Relaxed structures from a DFT study of Cl at the Σ7 (0001) twist grain boundary in hcp Ru

They can include metastable forms and reference structures, such as a clean host or a free molecule. Learned potentials proposed many of the starting structures, and made any amorphous part.

A periodic cell (ClRu251), relaxed in r2SCAN with the first 42 atoms held:
252
Lattice="12.3917 0 0 -6.1959 10.7316 0 0 0 25.8435" pbc="T T T"
Ru 8.261 0 1.094
Ru 2.065 3.577 1.094
Ru -4.131 7.154 1.094
Ru 5.596 0.525 1.155
Ru 2.943 1.006 1.155
Ru 0.365 1.547 1.186
Ru 10.049 2.046 1.155
Ru 7.354 2.487 1.186
Ru 4.674 3.119 1.186
Ru -0.6 4.102 1.155
Ru 9.139 4.584 1.155
Ru 6.561 5.124 1.186
Ru 3.853 5.623 1.155
Ru 1.158 6.065 1.186
Ru -1.523 6.697 1.186
Ru 5.596 7.679 1.155
Ru 2.943 8.161 1.155
Ru 0.365 8.702 1.186
Ru -2.343 9.2 1.155
Ru -5.039 9.642 1.186
Ru 4.674 10.274 1.186
Ru 4.131 0 24.749
Ru 6.796 0.525 24.688
Ru 9.449 1.006 24.688
Ru -0.365 1.547 24.658
Ru 2.343 2.046 24.688
Ru 5.038 2.487 24.658
Ru 7.718 3.119 24.658
Ru -2.065 3.577 24.749
Ru 0.6 4.102 24.688
Ru 3.253 4.584 24.688
Ru 5.831 5.124 24.658
Ru 8.539 5.623 24.688
Ru -1.158 6.065 24.658
Ru 1.522 6.697 24.658
Ru 4.131 7.154 24.749
Ru 6.796 7.679 24.688
Ru -2.943 8.161 24.688
Ru -0.365 8.702 24.658
Ru 2.343 9.2 24.688
Ru 5.038 9.642 24.658
Ru -4.674 10.274 24.658
Ru 4.139 0 3.297
Ru 1.494 0.495 3.253
Ru 11.228 1.04 3.252
Ru 8.572 1.529 3.256
Ru 5.889 2.044 3.254
Ru 3.244 2.553 3.255
Ru 0.6 3.077 3.252
Ru -2.058 3.579 3.296
Ru 7.693 4.072 3.256
Ru 5.034 4.616 3.253
Ru 2.377 5.106 3.251
Ru -0.305 5.621 3.265
Ru -2.951 6.127 3.252
Ru 6.798 6.653 3.255
Ru 4.141 7.155 3.294
Ru 1.493 7.649 3.25
Ru -1.163 8.194 3.251
Ru -3.82 8.683 3.254
Ru 5.89 9.198 3.251
Ru 3.244 9.706 3.254
Ru 0.599 10.229 3.255
Ru 8.278 0.001 5.36
Ru 5.623 0.509 5.378
Ru 2.972 1.024 5.378
Ru 0.321 1.532 5.384
Ru 10.046 2.046 5.378
Ru 7.392 2.551 5.391
Ru 4.736 3.073 5.387
Ru 2.085 3.577 5.37
Ru -0.575 4.086 5.376
Ru 9.169 4.6 5.396
Ru 6.52 5.112 5.389
Ru 3.859 5.624 5.374
Ru 1.196 6.127 5.389
Ru -1.462 6.652 5.389
Ru -4.113 7.155 5.362
Ru 5.626 7.664 5.374
Ru 2.973 8.18 5.373
Ru 0.318 8.689 5.398
Ru -2.344 9.202 5.379
Ru -5.001 9.704 5.388
Ru 4.735 10.226 5.384
Ru 1.51 0.507 7.523
Ru 11.24 1.025 7.521
Ru 8.584 1.53 7.539
Ru 5.923 2.045 7.525
Ru 3.27 2.56 7.538
Ru 0.616 3.068 7.526
Ru 7.707 4.084 7.537
Ru 5.054 4.605 7.523
Ru 2.402 5.106 7.521
Ru -0.282 5.624 7.537
Ru -2.923 6.136 7.54
Ru 6.816 6.647 7.54
Ru 4.165 7.16 7.548
Ru 1.508 7.672 7.511
Ru -1.154 8.182 7.525
Ru -3.809 8.687 7.541
Ru 5.923 9.2 7.525
Ru 3.272 9.716 7.53
Ru 0.615 10.221 7.54
Ru 4.157 0 7.556
Ru -2.039 3.576 7.553
Ru 0.351 1.53 9.64
Ru 2.081 3.579 9.62
Ru -0.561 4.075 9.624
Ru 3.889 5.63 9.644
Ru 1.239 6.13 9.58
Ru -4.097 7.156 9.621
Ru 3.006 8.196 9.637
Ru 2.095 10.728 9.62
Ru 5.638 0.505 9.659
Ru 3 1.034 9.656
Ru 10.064 2.051 9.66
Ru 7.405 2.539 9.665
Ru 4.749 3.087 9.658
Ru 9.213 4.611 9.691
Ru 6.554 5.108 9.663
Ru -1.461 6.649 9.651
Ru 5.645 7.658 9.661
Ru 0.333 8.677 9.67
Ru -2.341 9.207 9.665
Ru -4.99 9.698 9.668
Ru 4.745 10.235 9.659
Ru 1.555 0.497 11.718
Ru 11.288 1.091 11.721
Ru 5.876 2.039 11.728
Ru 7.763 4.018 11.748
Ru 5.078 4.668 11.73
Ru 2.486 5.093 11.738
Ru 1.599 7.687 11.713
Ru 5.879 9.189 11.735
Ru 8.612 1.542 11.751
Ru 3.299 2.601 11.765
Ru 0.67 2.958 11.786
Ru -2.944 6.149 11.797
Ru 6.863 6.624 11.772
Ru 4.162 7.158 11.822
Ru -1.15 8.319 11.775
Ru -3.823 8.685 11.765
Ru 3.286 9.716 11.765
Ru 0.623 10.206 11.768
Ru -2.017 10.707 11.822
Ru 10.285 3.506 11.857
Cl 0.183 5.746 11.906
Ru 2.041 3.558 14.026
Ru 8.232 7.154 14.029
Ru 2.038 10.727 14.013
Ru 10.829 0.454 14.099
Ru 1.121 1.078 14.119
Ru 3.806 1.528 14.078
Ru 6.514 2.03 14.113
Ru 9.096 2.575 14.089
Ru -0.633 3.054 14.053
Ru 4.629 4.037 14.105
Ru 7.298 4.671 14.107
Ru -2.4 5.114 14.1
Ru 2.9 6.161 14.087
Ru 5.558 6.627 14.069
Ru -1.579 7.606 14.121
Ru 1.125 8.22 14.122
Ru 3.809 8.686 14.087
Ru 6.517 9.186 14.118
Ru -3.299 9.739 14.081
Ru -0.628 10.197 14.073
Ru 0.244 5.615 14.216
Ru 6.756 0.498 16.179
Ru 9.4 1.025 16.181
Ru -0.35 1.536 16.177
Ru 2.332 2.048 16.18
Ru 4.989 2.537 16.173
Ru 7.642 3.082 16.182
Ru 10.295 3.573 16.227
Ru 0.556 4.061 16.199
Ru 3.201 4.603 16.184
Ru 5.84 5.11 16.182
Ru 8.52 5.625 16.19
Ru -1.238 6.119 16.218
Ru 1.451 6.657 16.189
Ru 4.094 7.149 16.22
Ru 6.752 7.653 16.184
Ru -2.997 8.185 16.189
Ru -0.35 8.687 16.188
Ru 2.331 9.202 16.177
Ru 4.99 9.693 16.176
Ru -4.746 10.236 16.187
Ru -2.095 10.728 16.22
Ru 10.886 0.503 18.316
Ru 1.149 1.026 18.318
Ru 3.808 1.529 18.305
Ru 6.469 2.041 18.317
Ru 9.118 2.551 18.308
Ru -0.619 3.064 18.312
Ru 2.04 3.574 18.292
Ru 4.689 4.081 18.318
Ru 7.341 4.602 18.32
Ru -2.396 5.102 18.317
Ru 0.272 5.617 18.328
Ru 2.923 6.131 18.311
Ru 5.576 6.642 18.306
Ru 8.23 7.154 18.293
Ru -1.508 7.661 18.326
Ru 1.15 8.18 18.319
Ru 3.806 8.683 18.303
Ru 6.467 9.197 18.317
Ru -3.27 9.71 18.308
Ru -0.617 10.222 18.307
Ru 2.038 10.729 18.286
Ru 6.77 0.508 20.465
Ru 9.421 1.021 20.465
Ru -0.32 1.53 20.455
Ru 2.345 2.044 20.464
Ru 5.001 2.548 20.454
Ru 7.656 3.071 20.455
Ru 10.308 3.575 20.484
Ru 0.574 4.083 20.469
Ru 3.226 4.599 20.466
Ru 5.876 5.109 20.457
Ru 8.537 5.622 20.467
Ru -1.197 6.125 20.458
Ru 1.462 6.649 20.455
Ru 4.113 7.153 20.482
Ru 6.769 7.663 20.466
Ru -2.971 8.177 20.467
Ru -0.319 8.688 20.459
Ru 2.345 9.199 20.465
Ru 5.001 9.703 20.454
Ru -4.735 10.225 20.454
Ru -2.083 10.73 20.482
Ru 8.252 -0.001 22.548
Ru 2.056 3.575 22.547
Ru 8.251 7.153 22.549
Ru 10.897 0.493 22.59
Ru 1.162 1.038 22.591
Ru 3.818 1.526 22.589
Ru 6.501 2.042 22.59
Ru 9.145 2.549 22.59
Ru -0.601 3.074 22.589
Ru 4.701 4.07 22.59
Ru 7.357 4.615 22.591
Ru -2.378 5.103 22.591
Ru 0.307 5.619 22.592
Ru 2.95 6.127 22.59
Ru 5.595 6.652 22.589
Ru -1.495 7.648 22.591
Ru 1.162 8.192 22.592
Ru 3.818 8.681 22.59
Ru 6.501 9.197 22.59
Ru -3.246 9.705 22.59
Ru -0.602 10.23 22.589

A periodic cell (ClRu251), relaxed in r2SCAN with the first 42 atoms held:
252
Lattice="12.3917 0 0 -6.1959 10.7316 0 0 0 25.8435" pbc="T T T"
Ru 8.261 0 1.094
Ru 2.065 3.577 1.094
Ru -4.131 7.154 1.094
Ru 5.596 0.525 1.155
Ru 2.943 1.006 1.155
Ru 0.365 1.547 1.186
Ru 10.049 2.046 1.155
Ru 7.354 2.487 1.186
Ru 4.674 3.119 1.186
Ru -0.6 4.102 1.155
Ru 9.139 4.584 1.155
Ru 6.561 5.124 1.186
Ru 3.853 5.623 1.155
Ru 1.158 6.065 1.186
Ru -1.523 6.697 1.186
Ru 5.596 7.679 1.155
Ru 2.943 8.161 1.155
Ru 0.365 8.702 1.186
Ru -2.343 9.2 1.155
Ru -5.039 9.642 1.186
Ru 4.674 10.274 1.186
Ru 4.131 0 24.749
Ru 6.796 0.525 24.688
Ru 9.449 1.006 24.688
Ru -0.365 1.547 24.658
Ru 2.343 2.046 24.688
Ru 5.038 2.487 24.658
Ru 7.718 3.119 24.658
Ru -2.065 3.577 24.749
Ru 0.6 4.102 24.688
Ru 3.253 4.584 24.688
Ru 5.831 5.124 24.658
Ru 8.539 5.623 24.688
Ru -1.158 6.065 24.658
Ru 1.522 6.697 24.658
Ru 4.131 7.154 24.749
Ru 6.796 7.679 24.688
Ru -2.943 8.161 24.688
Ru -0.365 8.702 24.658
Ru 2.343 9.2 24.688
Ru 5.038 9.642 24.658
Ru -4.674 10.274 24.658
Ru 4.121 0.001 3.299
Ru 1.479 0.493 3.252
Ru 11.213 1.038 3.251
Ru 8.559 1.526 3.256
Ru 5.874 2.042 3.255
Ru 3.229 2.549 3.252
Ru 0.584 3.074 3.264
Ru 10.32 3.576 3.294
Ru 7.675 4.07 3.253
Ru 5.018 4.615 3.252
Ru 2.36 5.103 3.253
Ru -0.321 5.62 3.252
Ru -2.968 6.128 3.253
Ru 6.78 6.652 3.253
Ru 4.122 7.152 3.298
Ru 1.478 7.646 3.254
Ru -1.178 8.194 3.255
Ru -3.835 8.68 3.256
Ru 5.874 9.196 3.251
Ru 3.229 9.705 3.255
Ru 0.583 10.229 3.256
Ru 5.591 0.505 5.381
Ru 2.94 1.018 5.392
Ru 0.292 1.528 5.384
Ru 10.016 2.042 5.385
Ru 7.359 2.544 5.388
Ru 4.705 3.067 5.387
Ru 2.055 3.575 5.364
Ru -0.603 4.088 5.377
Ru 9.135 4.595 5.378
Ru 6.485 5.106 5.386
Ru 3.822 5.62 5.377
Ru 1.162 6.123 5.398
Ru -1.491 6.648 5.385
Ru 8.248 7.151 5.359
Ru 5.591 7.659 5.375
Ru 2.938 8.172 5.379
Ru 0.29 8.683 5.392
Ru -2.375 9.199 5.379
Ru -5.031 9.7 5.385
Ru 4.702 10.219 5.389
Ru 2.052 10.729 5.361
Ru 1.455 0.5 7.531
Ru 11.189 1.019 7.512
Ru 8.539 1.526 7.54
Ru 5.872 2.036 7.529
Ru 3.224 2.549 7.532
Ru 0.572 3.064 7.538
Ru 10.301 3.572 7.541
Ru 7.648 4.075 7.521
Ru 4.997 4.598 7.525
Ru 2.341 5.104 7.535
Ru -0.326 5.619 7.534
Ru -2.979 6.129 7.534
Ru 6.764 6.641 7.53
Ru 1.456 7.651 7.534
Ru -1.2 8.18 7.524
Ru -3.855 8.681 7.535
Ru 5.873 9.188 7.523
Ru 3.216 9.7 7.537
Ru 0.569 10.216 7.539
Ru 4.107 7.151 7.552
Ru -2.088 10.73 7.562
Ru 0.301 1.508 9.606
Ru 2.051 3.565 9.599
Ru -0.627 4.094 9.629
Ru 3.808 5.621 9.649
Ru -1.519 6.662 9.645
Ru 8.231 7.15 9.614
Ru 4.682 10.214 9.642
Ru 2.038 10.725 9.62
Ru 5.582 0.489 9.669
Ru 2.916 1.028 9.7
Ru 10.002 2.045 9.656
Ru 7.338 2.525 9.662
Ru 4.683 3.072 9.663
Ru 9.116 4.588 9.651
Ru 6.481 5.106 9.651
Ru 1.146 6.086 9.683
Ru 5.577 7.645 9.66
Ru 2.929 8.168 9.669
Ru 0.288 8.678 9.664
Ru -2.398 9.202 9.659
Ru -5.049 9.683 9.654
Ru 11.186 0.994 11.703
Ru 5.775 2.017 11.74
Ru 7.661 4.041 11.718
Ru 5.006 4.66 11.724
Ru -2.985 6.123 11.742
Ru 1.477 7.599 11.74
Ru -1.19 8.203 11.717
Ru 5.81 9.179 11.723
Ru 4.117 0.001 11.834
Ru 1.535 0.368 11.799
Ru 8.502 1.52 11.778
Ru 3.256 2.561 11.784
Cl 0.109 3.041 11.833
Ru 10.17 3.611 11.837
Ru 2.378 5.126 11.778
Ru -0.421 5.71 11.771
Ru 6.775 6.612 11.762
Ru 4.076 7.125 11.827
Ru -3.9 8.681 11.764
Ru 3.247 9.735 11.756
Ru 0.583 10.191 11.768
Ru 8.281 0.009 14.018
Ru -4.107 7.159 14.013
Ru 10.914 0.482 14.13
Ru 1.197 1.066 14.145
Ru 3.88 1.537 14.081
Ru 6.604 2.042 14.101
Ru 9.157 2.568 14.086
Ru -0.541 3.063 14.122
Ru 2.134 3.628 14.082
Ru 4.715 4.051 14.109
Ru 7.39 4.673 14.109
Ru -2.32 5.133 14.083
Ru 0.41 5.621 14.112
Ru 2.969 6.155 14.093
Ru 5.621 6.642 14.078
Ru -1.477 7.63 14.124
Ru 1.187 8.254 14.116
Ru 3.889 8.701 14.071
Ru 6.58 9.201 14.108
Ru -3.221 9.721 14.073
Ru -0.571 10.214 14.089
Ru 4.158 0.006 16.225
Ru 6.813 0.512 16.178
Ru 9.458 1.03 16.187
Ru -0.284 1.537 16.194
Ru 2.399 2.053 16.195
Ru 5.056 2.545 16.18
Ru 7.71 3.091 16.179
Ru -2.034 3.584 16.213
Ru 0.626 4.094 16.188
Ru 3.269 4.606 16.184
Ru 5.913 5.122 16.177
Ru 8.593 5.636 16.185
Ru -1.144 6.121 16.188
Ru 1.512 6.669 16.19
Ru 4.159 7.166 16.223
Ru 6.813 7.662 16.175
Ru -2.933 8.183 16.18
Ru -0.286 8.697 16.184
Ru 2.4 9.213 16.182
Ru 5.051 9.699 16.185
Ru -4.681 10.238 16.187
Ru 8.28 0.004 18.289
Ru 10.933 0.511 18.321
Ru 1.198 1.03 18.323
Ru 3.857 1.537 18.309
Ru 6.519 2.049 18.317
Ru 9.169 2.562 18.306
Ru -0.569 3.074 18.315
Ru 2.086 3.583 18.299
Ru 4.741 4.088 18.318
Ru 7.394 4.61 18.317
Ru -2.341 5.112 18.307
Ru 0.322 5.626 18.316
Ru 2.976 6.137 18.305
Ru 5.625 6.651 18.306
Ru -4.11 7.159 18.289
Ru -1.458 7.665 18.319
Ru 1.199 8.19 18.32
Ru 3.854 8.691 18.309
Ru 6.519 9.202 18.316
Ru -3.22 9.712 18.306
Ru -0.571 10.228 18.308
Ru 4.144 0.003 20.483
Ru 6.8 0.513 20.466
Ru 9.451 1.026 20.466
Ru -0.288 1.535 20.457
Ru 2.377 2.049 20.467
Ru 5.034 2.553 20.458
Ru 7.689 3.075 20.454
Ru -2.054 3.581 20.482
Ru 0.605 4.091 20.468
Ru 3.257 4.603 20.466
Ru 5.908 5.114 20.453
Ru 8.571 5.627 20.465
Ru -1.164 6.131 20.456
Ru 1.492 6.653 20.459
Ru 4.144 7.157 20.482
Ru 6.8 7.666 20.464
Ru -2.94 8.18 20.466
Ru -0.288 8.691 20.454
Ru 2.375 9.204 20.466
Ru 5.033 9.707 20.455
Ru -4.704 10.228 20.456
Ru 8.267 0.001 22.547
Ru -4.124 7.155 22.548
Ru 10.911 0.496 22.59
Ru 1.176 1.04 22.591
Ru 3.833 1.528 22.588
Ru 6.516 2.044 22.59
Ru 9.161 2.553 22.59
Ru -0.586 3.077 22.59
Ru 2.072 3.578 22.551
Ru 4.716 4.073 22.59
Ru 7.373 4.617 22.59
Ru -2.364 5.105 22.589
Ru 0.32 5.622 22.59
Ru 2.966 6.13 22.589
Ru 5.611 6.654 22.589
Ru -1.48 7.65 22.592
Ru 1.176 8.195 22.591
Ru 3.833 8.682 22.59
Ru 6.516 9.199 22.59
Ru -3.231 9.707 22.589
Ru -0.585 10.231 22.59

A periodic cell (ClRu251), relaxed in r2SCAN with the first 42 atoms held:
252
Lattice="12.3917 0 0 -6.1959 10.7316 0 0 0 25.8435" pbc="T T T"
Ru 8.261 0 1.094
Ru 2.065 3.577 1.094
Ru -4.131 7.154 1.094
Ru 5.596 0.525 1.155
Ru 2.943 1.006 1.155
Ru 0.365 1.547 1.186
Ru 10.049 2.046 1.155
Ru 7.354 2.487 1.186
Ru 4.674 3.119 1.186
Ru -0.6 4.102 1.155
Ru 9.139 4.584 1.155
Ru 6.561 5.124 1.186
Ru 3.853 5.623 1.155
Ru 1.158 6.065 1.186
Ru -1.523 6.697 1.186
Ru 5.596 7.679 1.155
Ru 2.943 8.161 1.155
Ru 0.365 8.702 1.186
Ru -2.343 9.2 1.155
Ru -5.039 9.642 1.186
Ru 4.674 10.274 1.186
Ru 4.131 0 24.749
Ru 6.796 0.525 24.688
Ru 9.449 1.006 24.688
Ru -0.365 1.547 24.658
Ru 2.343 2.046 24.688
Ru 5.038 2.487 24.658
Ru 7.718 3.119 24.658
Ru -2.065 3.577 24.749
Ru 0.6 4.102 24.688
Ru 3.253 4.584 24.688
Ru 5.831 5.124 24.658
Ru 8.539 5.623 24.688
Ru -1.158 6.065 24.658
Ru 1.522 6.697 24.658
Ru 4.131 7.154 24.749
Ru 6.796 7.679 24.688
Ru -2.943 8.161 24.688
Ru -0.365 8.702 24.658
Ru 2.343 9.2 24.688
Ru 5.038 9.642 24.658
Ru -4.674 10.274 24.658
Ru 4.13 -0.001 3.298
Ru 1.485 0.492 3.253
Ru 11.22 1.039 3.255
Ru 8.562 1.527 3.255
Ru 5.882 2.044 3.255
Ru 3.236 2.55 3.253
Ru 0.589 3.077 3.253
Ru 10.325 3.578 3.297
Ru 7.681 4.073 3.255
Ru 5.027 4.618 3.253
Ru 2.369 5.106 3.253
Ru -0.318 5.623 3.253
Ru -2.96 6.13 3.257
Ru 6.788 6.652 3.257
Ru 4.131 7.156 3.298
Ru 1.485 7.65 3.254
Ru -1.173 8.194 3.255
Ru -3.83 8.681 3.257
Ru 5.881 9.198 3.254
Ru 3.236 9.708 3.254
Ru 0.592 10.23 3.255
Ru 8.262 0 5.365
Ru 5.609 0.507 5.376
Ru 2.952 1.016 5.376
Ru 0.301 1.528 5.383
Ru 10.026 2.045 5.376
Ru 7.375 2.55 5.39
Ru 4.722 3.074 5.383
Ru 2.066 3.577 5.364
Ru -0.596 4.09 5.376
Ru 9.148 4.601 5.379
Ru 6.498 5.111 5.392
Ru 3.84 5.626 5.376
Ru 1.173 6.13 5.383
Ru -1.479 6.649 5.391
Ru -4.131 7.155 5.364
Ru 5.607 7.664 5.38
Ru 2.953 8.182 5.376
Ru 0.3 8.69 5.39
Ru -2.362 9.199 5.379
Ru -5.019 9.704 5.391
Ru 4.717 10.224 5.39
Ru 1.474 0.5 7.546
Ru 11.208 1.027 7.525
Ru 8.559 1.533 7.544
Ru 5.898 2.041 7.526
Ru 3.301 2.506 7.506
Ru 0.518 3.043 7.505
Ru 7.671 4.084 7.53
Ru 5.025 4.606 7.547
Ru 2.374 5.184 7.506
Ru -0.306 5.628 7.546
Ru -2.957 6.133 7.54
Ru 6.788 6.649 7.54
Ru 1.48 7.666 7.525
Ru -1.177 8.18 7.529
Ru -3.833 8.683 7.541
Ru 5.896 9.201 7.53
Ru 3.242 9.708 7.544
Ru 0.588 10.224 7.544
Ru 10.32 3.577 7.555
Ru 4.132 7.161 7.554
Ru -2.063 10.727 7.555
Cl 2.065 3.577 9.122
Ru 8.261 0 9.623
Ru -4.131 7.154 9.627
Ru 5.606 0.5 9.672
Ru 2.969 0.973 9.692
Ru 0.281 1.493 9.691
Ru 10.02 2.051 9.672
Ru 7.349 2.538 9.67
Ru 4.762 3.074 9.691
Ru -0.642 4.098 9.693
Ru 9.172 4.599 9.67
Ru 6.523 5.117 9.673
Ru 3.869 5.663 9.692
Ru 1.153 6.164 9.691
Ru -1.497 6.668 9.673
Ru 5.593 7.645 9.67
Ru 2.962 8.184 9.672
Ru 0.324 8.673 9.67
Ru -2.372 9.221 9.669
Ru -5.026 9.679 9.673
Ru 4.719 10.254 9.67
Ru 1.519 0.456 11.744
Ru 7.72 4.037 11.74
Ru 5.041 4.665 11.744
Ru -0.366 5.612 11.745
Ru -1.16 8.246 11.741
Ru 5.83 9.183 11.741
Ru 11.221 1.09 11.753
Ru 8.527 1.531 11.768
Ru 5.837 2.021 11.753
Ru 3.231 2.574 11.809
Ru 0.612 3.07 11.808
Ru 10.314 3.577 11.845
Ru 2.352 5.09 11.809
Ru -2.943 6.154 11.777
Ru 6.799 6.627 11.777
Ru 4.136 7.166 11.845
Ru 1.528 7.624 11.752
Ru -3.858 8.683 11.777
Ru 3.257 9.737 11.767
Ru 0.607 10.198 11.767
Ru -2.059 10.722 11.844
Ru 8.261 0 14.022
Ru 2.065 3.577 14.026
Ru -4.131 7.154 14.02
Ru 10.87 0.453 14.119
Ru 1.164 1.084 14.117
Ru 3.857 1.54 14.056
Ru 6.564 2.031 14.119
Ru 9.134 2.566 14.084
Ru -0.594 3.042 14.056
Ru 4.674 4.042 14.118
Ru 7.352 4.664 14.112
Ru -2.347 5.107 14.088
Ru 0.358 5.602 14.118
Ru 2.933 6.145 14.056
Ru 5.598 6.631 14.088
Ru -1.522 7.611 14.111
Ru 1.153 8.244 14.118
Ru 3.853 8.691 14.084
Ru 6.56 9.184 14.111
Ru -3.251 9.721 14.087
Ru -0.595 10.202 14.084
Ru 4.134 -0.001 16.22
Ru 6.787 0.5 16.183
Ru 9.433 1.026 16.183
Ru -0.313 1.535 16.18
Ru 2.374 2.051 16.185
Ru 5.024 2.538 16.18
Ru 7.682 3.082 16.183
Ru 10.325 3.574 16.22
Ru 0.59 4.073 16.185
Ru 3.234 4.606 16.185
Ru 5.881 5.113 16.181
Ru 8.564 5.628 16.185
Ru -1.172 6.113 16.18
Ru 1.487 6.658 16.179
Ru 4.13 7.157 16.221
Ru 6.788 7.655 16.185
Ru -2.959 8.179 16.185
Ru -0.315 8.687 16.183
Ru 2.369 9.204 16.182
Ru 5.026 9.692 16.183
Ru -4.707 10.236 16.18
Ru 8.261 -0.001 18.289
Ru 10.914 0.505 18.317
Ru 1.178 1.026 18.318
Ru 3.835 1.529 18.304
Ru 6.496 2.044 18.317
Ru 9.15 2.554 18.306
Ru -0.593 3.067 18.305
Ru 2.065 3.576 18.289
Ru 4.717 4.083 18.319
Ru 7.372 4.605 18.317
Ru -2.362 5.106 18.308
Ru 0.3 5.619 18.318
Ru 2.953 6.132 18.304
Ru 5.604 6.644 18.309
Ru -4.131 7.154 18.291
Ru -1.48 7.658 18.317
Ru 1.177 8.18 18.317
Ru 3.833 8.684 18.307
Ru 6.498 9.197 18.317
Ru -3.243 9.709 18.308
Ru -0.592 10.222 18.307
Ru 4.131 0 20.482
Ru 6.787 0.509 20.464
Ru 9.439 1.022 20.464
Ru -0.301 1.533 20.453
Ru 2.363 2.046 20.465
Ru 5.019 2.55 20.454
Ru 7.675 3.072 20.454
Ru -2.065 3.576 20.482
Ru 0.591 4.085 20.465
Ru 3.243 4.6 20.466
Ru 5.895 5.11 20.453
Ru 8.558 5.623 20.465
Ru -1.177 6.126 20.454
Ru 1.479 6.648 20.454
Ru 4.13 7.154 20.482
Ru 6.787 7.663 20.465
Ru -2.952 8.177 20.466
Ru -0.301 8.687 20.454
Ru 2.362 9.2 20.464
Ru 5.019 9.704 20.455
Ru -4.717 10.226 20.454
Ru 8.261 -0.001 22.546
Ru 2.065 3.576 22.548
Ru -4.131 7.154 22.547
Ru 10.906 0.494 22.59
Ru 1.17 1.039 22.59
Ru 3.826 1.526 22.588
Ru 6.51 2.043 22.589
Ru 9.154 2.55 22.589
Ru -0.592 3.076 22.589
Ru 4.709 4.071 22.59
Ru 7.366 4.616 22.59
Ru -2.369 5.103 22.589
Ru 0.314 5.619 22.59
Ru 2.959 6.128 22.589
Ru 5.604 6.652 22.589
Ru -1.486 7.648 22.59
Ru 1.17 8.193 22.59
Ru 3.827 8.681 22.589
Ru 6.51 9.197 22.59
Ru -3.237 9.705 22.59
Ru -0.592 10.23 22.589
